Relaxed structures from a DFT study of interstitial H at the Ga core of the 90° Shockley partial in GaAs (F-43m)

They can include metastable forms and reference structures, such as a clean host or a free molecule. Learned potentials proposed many of the starting structures, and made any amorphous part.

The defect in the dipole's cell (As288Ga288H, charge +1), relaxed in r2SCAN:
577
Lattice="19.6274 -19.6999 0.0151 21.968 19.6999 -0.0305 0 0 16.0337" pbc="T T T"
As 20.428 -16.825 0.013
Ga 22.718 -15.994 0.013
As 15.68 -13.531 0.013
As 22.621 -13.538 0.009
Ga 18.001 -12.709 0.014
As 10.981 -10.252 0.024
As 17.969 -10.249 0.01
Ga 20.289 -9.434 0.007
As 20.325 -6.975 0.006
As 27.201 -6.992 -0.001
Ga 22.642 -6.152 0.002
Ga 29.504 -6.203 0.018
Ga 8.594 -6.123 0.02
Ga 15.703 -6.142 0.003
As 8.5 -3.663 0.018
As 15.831 -3.682 -0.001
As 22.765 -3.692 -0.001
As 29.561 -3.745 0.011
Ga 3.807 -2.864 0.018
Ga 18.195 -2.866 0
As 18.539 -0.422 -0.002
Ga 1.1 0.417 0.026
As 35.444 2.826 0.005
As 21.149 2.874 -0.007
Ga 23.48 3.711 -0.008
Ga 37.755 3.711 -0.01
As 30.603 6.105 0.032
As 16.725 6.207 -0.001
As 23.586 6.165 -0.004
Ga 19.02 7.004 -0.006
Ga 25.916 6.978 0.002
Ga 32.94 6.957 0.002
As 12.134 9.414 -0.016
As 19.029 9.446 0.001
As 25.949 9.438 -0.001
Ga 14.431 10.207 0.023
Ga 21.325 10.27 -0.007
Ga 28.274 10.26 0.012
As 21.281 12.723 -0.009
As 28.245 12.726 -0.004
Ga 16.687 13.464 -0.01
Ga 23.583 13.546 -0.011
As 23.471 16 -0.019
Ga 18.846 16.799 -0.019
As 3.445 -0.413 0.083
Ga 7.869 0.425 0.056
Ga 30.588 3.62 0.086
As 14.403 12.644 0.067
Ga 31.87 -3.018 0.215
Ga 14.042 0.657 0.155
As 32.427 -0.628 0.725
Ga 11.694 0.847 0.738
As 34.72 -0.618 1.743
As 12.228 -3.565 1.874
As 28.791 -0.476 1.948
Ga 24.333 0.428 1.93
As 10.98 2.923 1.882
Ga 8.701 7.009 1.944
As 16.981 -16.816 2.014
Ga 19.285 -15.984 2.018
As 19.169 -13.532 2.014
As 26.044 -13.505 1.991
Ga 14.472 -12.746 2.019
Ga 21.474 -12.714 2.011
As 14.467 -10.263 2.013
As 21.439 -10.259 2.008
As 28.306 -10.261 1.988
Ga 30.615 -9.509 1.999
Ga 9.816 -9.396 2.033
Ga 16.801 -9.434 2.016
Ga 23.74 -9.433 2.007
As 30.605 -7.083 2.006
As 16.841 -6.965 2.02
As 23.769 -6.981 2.004
As 9.823 -6.902 2.022
Ga 19.179 -6.153 2.011
Ga 26.074 -6.176 2
Ga 12.171 -6.061 1.953
As 5.022 -3.67 2.031
As 19.309 -3.692 2.015
As 26.167 -3.719 1.996
Ga 35.103 -3.037 2.008
Ga 21.647 -2.858 1.999
Ga 28.47 -2.934 2.012
Ga 14.674 -2.819 1.981
As 15.179 -0.394 2.033
As 21.978 -0.41 1.981
Ga 17.493 0.423 2.018
Ga 39.268 0.432 1.973
As 4.236 2.872 2.002
As 17.724 2.878 1.999
As 24.642 2.874 1.985
Ga 34.155 3.574 2.01
Ga 20.032 3.704 2.001
Ga 27.013 3.671 1.997
Ga 6.486 3.758 1.964
Ga 13.223 3.829 1.951
As 27.09 6.139 2
As 34.101 6.074 1.997
As 13.275 6.243 1.994
As 20.133 6.158 2
Ga 29.438 6.942 2.042
Ga 15.582 6.989 2.006
Ga 22.441 6.99 2.001
As 15.582 9.422 2.023
As 22.474 9.447 2.001
As 29.462 9.43 2.017
Ga 17.873 10.243 2.007
Ga 24.788 10.272 2.002
As 17.831 12.689 2.006
As 24.76 12.733 1.997
Ga 20.115 13.524 1.997
Ga 27.077 13.568 2.004
As 20.002 15.977 1.985
Ga 22.281 16.817 1.983
As 21.953 19.273 1.988
Ga 32.889 -6.304 2.114
Ga 7.342 -2.796 2.062
Ga 4.644 0.424 2.072
As 31.709 2.771 2.138
As 32.852 -3.874 2.239
As 7.038 -0.341 2.208
Ga 31.034 0.397 2.454
H 11.236 -0.054 2.638
As 38.071 -0.43 3.915
Ga 27.648 0.405 3.901
Ga 35.688 0.415 3.88
Ga 9.843 3.789 3.95
As 9.853 6.22 3.933
As 20.438 -16.823 4.02
Ga 22.728 -15.993 4.024
As 15.676 -13.543 4.017
As 22.617 -13.544 4.015
Ga 17.998 -12.718 4.016
Ga 24.906 -12.721 4.009
As 10.981 -10.265 4.03
As 17.971 -10.259 4.014
As 24.864 -10.276 4.008
Ga 27.159 -9.48 3.997
Ga 13.304 -9.394 4.009
Ga 20.29 -9.441 4.011
As 20.328 -6.983 4.009
As 27.158 -7.047 4.004
As 13.322 -6.902 3.991
Ga 29.466 -6.336 4.01
Ga 22.641 -6.154 4.006
Ga 15.679 -6.113 4.019
Ga 8.661 -6.029 4.037
As 29.459 -3.921 3.999
As 36.234 -3.769 4.032
As 22.761 -3.699 4.001
As 15.779 -3.641 4.027
As 8.668 -3.521 4.047
Ga 3.78 -2.878 4.023
Ga 11.15 -2.889 3.974
Ga 25.076 -2.877 3.996
Ga 18.165 -2.848 4.013
As 11.831 -0.497 3.98
As 3.439 -0.424 4.021
As 25.349 -0.424 3.97
Ga 1.121 0.422 3.997
Ga 20.873 0.424 4.012
Ga 14.124 0.461 4.039
As 28.151 2.828 4.024
As 14.289 2.911 3.957
As 21.16 2.874 4
As 35.415 2.857 3.997
As 7.567 2.986 3.992
Ga 16.599 3.699 3.999
Ga 23.493 3.704 3.993
Ga 37.753 3.699 3.98
As 16.686 6.148 4.01
As 23.598 6.165 3.999
Ga 32.941 6.942 4.011
Ga 12.141 7.016 3.999
Ga 18.988 6.967 4.004
Ga 25.928 6.986 4.002
As 12.129 9.442 4.007
As 19.013 9.417 4.006
As 25.968 9.455 4.002
Ga 14.439 10.194 4.036
Ga 21.31 10.252 4.005
Ga 28.298 10.293 4.013
As 21.271 12.707 4.001
As 28.297 12.776 4.004
Ga 16.686 13.481 4.019
Ga 23.571 13.532 3.998
As 23.453 15.986 3.989
Ga 18.848 16.818 3.981
As 18.516 -0.403 4.06
Ga 30.571 3.611 4.133
As 30.597 6.097 4.074
As 14.421 12.622 4.078
Ga 31.668 -3.045 4.243
Ga 8.074 0.602 4.3
As 31.153 -0.641 4.771
Ga 10.261 0.605 5.457
As 28.851 -0.625 5.761
As 34.774 -0.481 5.928
Ga 39.244 0.42 5.929
As 10.945 2.927 5.924
As 16.957 -16.825 6.018
Ga 19.269 -15.996 6.022
As 19.159 -13.541 6.023
As 26.044 -13.506 6.024
Ga 14.509 -12.704 6.021
Ga 21.467 -12.723 6.021
As 21.43 -10.267 6.018
As 28.31 -10.266 5.998
As 14.485 -10.236 6.01
Ga 30.609 -9.485 6.027
Ga 9.815 -9.405 6.036
Ga 16.816 -9.424 6.016
Ga 23.731 -9.444 6.009
As 30.602 -7.056 6.037
As 16.854 -6.963 6.009
As 23.755 -6.995 6.011
As 9.823 -6.914 6.039
Ga 19.188 -6.152 6.011
Ga 26.06 -6.206 6.009
Ga 12.177 -6.093 6.031
As 26.127 -3.76 6.009
As 4.989 -3.704 6.021
As 19.317 -3.696 6.005
Ga 28.425 -3.029 5.985
Ga 21.654 -2.863 6.006
Ga 35.076 -2.945 6.018
Ga 7.29 -2.817 6.037
As 21.986 -0.416 6.008
Ga 24.307 0.438 5.992
As 4.231 2.876 6.016
As 17.702 2.868 6.008
As 24.624 2.882 6.006
Ga 13.236 3.727 5.985
Ga 20.022 3.691 6.001
Ga 26.979 3.698 6.001
Ga 34.235 3.69 6.039
Ga 6.494 3.755 6.025
As 20.126 6.149 6.007
As 13.258 6.17 5.991
As 27.078 6.158 6.014
As 34.155 6.152 6.014
Ga 8.71 6.995 5.959
Ga 15.558 6.963 6.017
Ga 22.438 6.977 6.003
As 15.575 9.403 6.037
As 22.469 9.434 6.006
As 29.455 9.445 6.026
Ga 17.87 10.222 6.011
Ga 24.783 10.255 6.006
As 17.838 12.667 6.01
As 24.747 12.714 6.002
Ga 20.115 13.529 6.003
Ga 27.061 13.541 6.003
As 20.002 15.986 5.99
Ga 22.283 16.825 5.992
As 21.969 19.285 5.965
Ga 32.897 -6.293 6.092
As 12.236 -3.612 6.052
Ga 14.647 -2.788 6.056
As 6.744 -0.405 6.1
Ga 4.461 0.414 6.059
Ga 17.342 0.424 6.068
Ga 29.421 6.969 6.051
As 32.865 -3.859 6.172
As 14.945 -0.332 6.188
As 31.909 2.823 6.152
Ga 32.549 0.441 6.46
As 10.158 -0.407 7.714
Ga 10.804 -2.797 7.939
As 25.509 -0.422 7.933
Ga 27.902 0.417 7.895
Ga 35.927 0.39 7.883
Ga 9.867 3.781 7.939
As 20.427 -16.825 8.029
Ga 22.717 -15.994 8.029
As 15.679 -13.532 8.03
As 22.621 -13.538 8.024
Ga 18 -12.709 8.029
Ga 24.903 -12.678 8.015
As 10.981 -10.257 8.044
As 17.969 -10.249 8.025
As 24.877 -10.236 8.015
Ga 13.317 -9.431 8.024
Ga 20.289 -9.434 8.022
Ga 27.182 -9.442 8.003
As 13.361 -6.961 8.008
As 20.324 -6.975 8.02
As 27.201 -6.994 8.014
Ga 22.642 -6.152 8.017
Ga 29.504 -6.203 8.034
Ga 8.589 -6.128 8.043
Ga 15.705 -6.144 8.018
As 36.225 -3.795 8.005
As 8.493 -3.671 8.047
As 15.834 -3.685 8.013
As 22.765 -3.692 8.013
As 29.561 -3.745 8.028
Ga 3.8 -2.867 8.037
Ga 18.195 -2.868 8.015
Ga 25.085 -2.864 8.007
As 18.543 -0.425 8.011
As 38.222 -0.437 7.967
Ga 1.094 0.416 8.038
Ga 20.863 0.424 7.995
As 35.444 2.826 8.022
As 7.627 2.881 8.006
As 21.148 2.872 8.009
As 28.188 2.856 7.982
As 14.368 3.002 8.008
Ga 23.478 3.709 8.008
Ga 37.755 3.711 8.006
Ga 16.65 3.756 8.014
As 30.603 6.103 8.049
As 9.84 6.209 7.964
As 16.715 6.189 8.02
As 23.585 6.163 8.013
Ga 12.137 6.985 7.994
Ga 19.009 6.994 8.013
Ga 25.914 6.975 8.019
Ga 32.939 6.955 8.02
As 12.133 9.413 8.002
As 19.024 9.439 8.018
As 25.946 9.435 8.017
Ga 14.429 10.206 8.042
Ga 21.321 10.265 8.011
Ga 28.271 10.256 8.031
As 21.278 12.719 8.008
As 28.241 12.72 8.016
Ga 16.686 13.464 8.007
Ga 23.58 13.542 8.007
As 23.466 15.997 7.998
Ga 18.846 16.799 7.998
As 3.434 -0.417 8.094
Ga 7.869 0.4 8.098
Ga 30.588 3.618 8.103
As 14.403 12.644 8.084
Ga 31.87 -3.017 8.232
Ga 13.884 0.623 8.271
As 32.428 -0.628 8.741
Ga 11.648 0.611 9.327
As 34.721 -0.617 9.759
As 12.243 -3.577 9.882
Ga 24.337 0.427 9.944
As 10.976 2.932 9.916
As 16.979 -16.815 10.03
Ga 19.283 -15.983 10.034
As 19.169 -13.531 10.03
As 26.041 -13.502 10.005
Ga 14.473 -12.749 10.038
Ga 21.474 -12.713 10.026
As 14.469 -10.268 10.034
As 21.438 -10.258 10.024
As 28.305 -10.258 10.005
Ga 30.613 -9.507 10.016
Ga 16.803 -9.436 10.032
Ga 23.74 -9.432 10.022
As 30.604 -7.081 10.023
As 16.843 -6.966 10.035
As 23.768 -6.981 10.02
As 9.827 -6.9 10.04
Ga 19.18 -6.154 10.027
Ga 26.073 -6.176 10.015
Ga 12.177 -6.06 9.969
As 5.015 -3.674 10.049
As 19.311 -3.694 10.029
As 26.166 -3.719 10.012
Ga 35.103 -3.036 10.025
Ga 21.648 -2.858 10.015
Ga 28.469 -2.933 10.028
Ga 14.686 -2.808 9.994
As 28.79 -0.476 9.964
As 21.984 -0.411 9.992
Ga 17.508 0.416 10.038
Ga 39.266 0.432 9.989
As 4.231 2.874 10.019
As 17.725 2.871 10.015
As 24.644 2.874 10
Ga 34.155 3.573 10.027
Ga 20.029 3.702 10.016
Ga 27.014 3.671 10.013
Ga 6.482 3.761 9.977
Ga 13.216 3.828 9.981
As 27.091 6.139 10.017
As 34.102 6.073 10.015
As 13.273 6.243 10.015
As 20.132 6.156 10.017
Ga 8.699 7.012 9.963
Ga 15.578 6.989 10.024
Ga 22.44 6.989 10.018
As 15.582 9.422 10.04
As 22.472 9.446 10.018
As 29.463 9.43 10.034
Ga 17.872 10.242 10.023
Ga 24.787 10.27 10.019
As 17.83 12.688 10.023
As 24.757 12.73 10.015
Ga 20.114 13.524 10.014
Ga 27.074 13.566 10.022
As 20 15.977 10.002
Ga 22.278 16.816 10
As 21.95 19.273 10.003
Ga 9.817 -9.393 10.051
Ga 32.889 -6.303 10.131
Ga 7.332 -2.799 10.091
As 15.216 -0.397 10.054
Ga 4.614 0.425 10.087
Ga 29.438 6.943 10.059
As 6.987 -0.348 10.226
As 31.709 2.771 10.155
As 32.852 -3.873 10.256
Ga 31.033 0.397 10.471
As 11.775 -0.368 11.642
Ga 11.188 -2.753 11.936
As 38.072 -0.429 11.933
Ga 27.647 0.405 11.919
Ga 35.689 0.415 11.898
Ga 9.857 3.804 11.94
As 20.434 -16.822 12.037
Ga 22.724 -15.991 12.039
As 15.677 -13.544 12.037
As 22.615 -13.542 12.032
Ga 17.999 -12.717 12.034
Ga 24.904 -12.718 12.024
As 10.982 -10.263 12.047
As 17.971 -10.258 12.032
As 24.863 -10.273 12.024
Ga 27.158 -9.477 12.013
Ga 13.305 -9.392 12.027
Ga 20.29 -9.44 12.029
As 20.328 -6.983 12.027
As 27.157 -7.044 12.021
As 13.326 -6.902 12.006
Ga 29.466 -6.334 12.027
Ga 22.641 -6.154 12.023
Ga 15.683 -6.114 12.036
Ga 8.671 -6.002 12.049
As 29.459 -3.919 12.016
As 36.234 -3.768 12.049
As 22.761 -3.698 12.018
As 15.786 -3.647 12.039
Ga 3.775 -2.878 12.04
Ga 18.17 -2.85 12.03
Ga 25.076 -2.876 12.013
As 3.424 -0.424 12.04
As 25.349 -0.423 11.988
Ga 1.111 0.422 12.016
Ga 14.069 0.411 12.036
Ga 20.893 0.424 12.028
As 28.151 2.829 12.041
As 14.296 2.878 11.964
As 21.167 2.875 12.013
As 35.415 2.857 12.015
As 7.569 3.011 12.007
Ga 16.593 3.692 12.011
Ga 23.497 3.706 12.009
Ga 37.753 3.699 11.998
As 16.687 6.143 12.024
As 9.848 6.233 11.958
As 23.602 6.167 12.015
Ga 32.941 6.943 12.028
Ga 12.137 7.024 12.014
Ga 18.987 6.965 12.02
Ga 25.931 6.99 12.018
As 12.129 9.448 12.023
As 19.013 9.416 12.022
As 25.972 9.459 12.018
Ga 21.31 10.252 12.022
Ga 28.302 10.301 12.029
As 21.27 12.706 12.018
As 28.305 12.786 12.019
Ga 16.687 13.482 12.035
Ga 23.57 13.532 12.015
As 23.449 15.985 12.007
Ga 18.848 16.819 11.999
As 8.697 -3.491 12.054
As 18.549 -0.409 12.069
As 30.598 6.097 12.091
Ga 14.439 10.197 12.052
As 14.421 12.624 12.094
Ga 30.571 3.611 12.15
Ga 31.668 -3.045 12.259
Ga 8.023 0.62 12.283
As 31.153 -0.64 12.788
Ga 10.274 0.598 13.266
As 28.851 -0.624 13.778
As 34.775 -0.481 13.945
Ga 39.244 0.42 13.949
As 10.945 2.909 13.924
As 16.957 -16.825 14.036
Ga 19.269 -15.995 14.04
As 19.159 -13.54 14.041
As 26.04 -13.498 14.042
Ga 14.509 -12.702 14.04
Ga 21.467 -12.722 14.039
As 21.43 -10.267 14.036
As 28.308 -10.258 14.017
As 14.485 -10.233 14.029
Ga 30.609 -9.482 14.044
Ga 9.818 -9.395 14.05
Ga 16.816 -9.423 14.035
Ga 23.731 -9.444 14.027
As 16.854 -6.962 14.028
As 23.755 -6.994 14.029
As 9.829 -6.902 14.049
Ga 19.189 -6.152 14.03
Ga 26.059 -6.205 14.027
Ga 12.176 -6.058 14.029
As 26.127 -3.758 14.026
As 4.996 -3.698 14.035
As 19.318 -3.696 14.025
As 12.238 -3.566 14.026
Ga 28.425 -3.028 14.002
Ga 21.655 -2.862 14.025
Ga 35.076 -2.945 14.035
Ga 7.299 -2.808 14.032
As 21.99 -0.416 14.032
Ga 24.31 0.439 14.013
As 4.227 2.88 14.032
As 17.716 2.873 14.016
As 24.625 2.884 14.023
Ga 13.235 3.726 13.968
Ga 20.032 3.695 14.013
Ga 26.981 3.7 14.018
Ga 6.487 3.765 14.034
As 13.259 6.171 14.001
As 20.132 6.152 14.022
As 27.08 6.161 14.03
As 34.155 6.153 14.031
Ga 8.704 7.006 13.974
Ga 15.56 6.965 14.027
Ga 22.442 6.98 14.019
As 22.472 9.437 14.023
As 29.458 9.45 14.041
Ga 17.87 10.223 14.026
Ga 24.786 10.259 14.022
As 17.838 12.668 14.026
As 24.751 12.718 14.018
Ga 20.115 13.53 14.019
Ga 27.065 13.547 14.016
As 20.002 15.987 14.008
Ga 22.283 16.826 14.01
As 21.968 19.285 13.988
As 30.602 -7.054 14.054
Ga 32.897 -6.291 14.108
Ga 14.653 -2.796 14.067
As 6.734 -0.395 14.107
As 15 -0.347 14.148
Ga 4.453 0.418 14.071
Ga 17.38 0.426 14.062
Ga 34.235 3.69 14.057
Ga 29.423 6.973 14.067
As 15.575 9.404 14.052
As 32.865 -3.858 14.189
As 31.909 2.824 14.169
Ga 32.549 0.442 14.477
As 10.115 -0.442 15.553
Ga 10.82 -2.805 15.935
Ga 27.902 0.418 15.913
Ga 35.927 0.391 15.901
Ga 9.867 3.791 15.933
Ga 24.902 -12.678 16.035
As 24.877 -10.236 16.034
Ga 13.313 -9.417 16.037
Ga 27.182 -9.44 16.022
As 13.353 -6.941 16.015
As 36.225 -3.795 16.022
Ga 25.085 -2.863 16.025
As 25.51 -0.422 15.953
As 38.221 -0.437 15.986
Ga 20.863 0.426 16.017
As 7.626 2.896 16.016
As 28.188 2.857 15.999
As 14.401 3.05 16.003
Ga 16.687 3.781 16.021
As 9.843 6.217 15.974
Ga 12.142 6.987 16.003
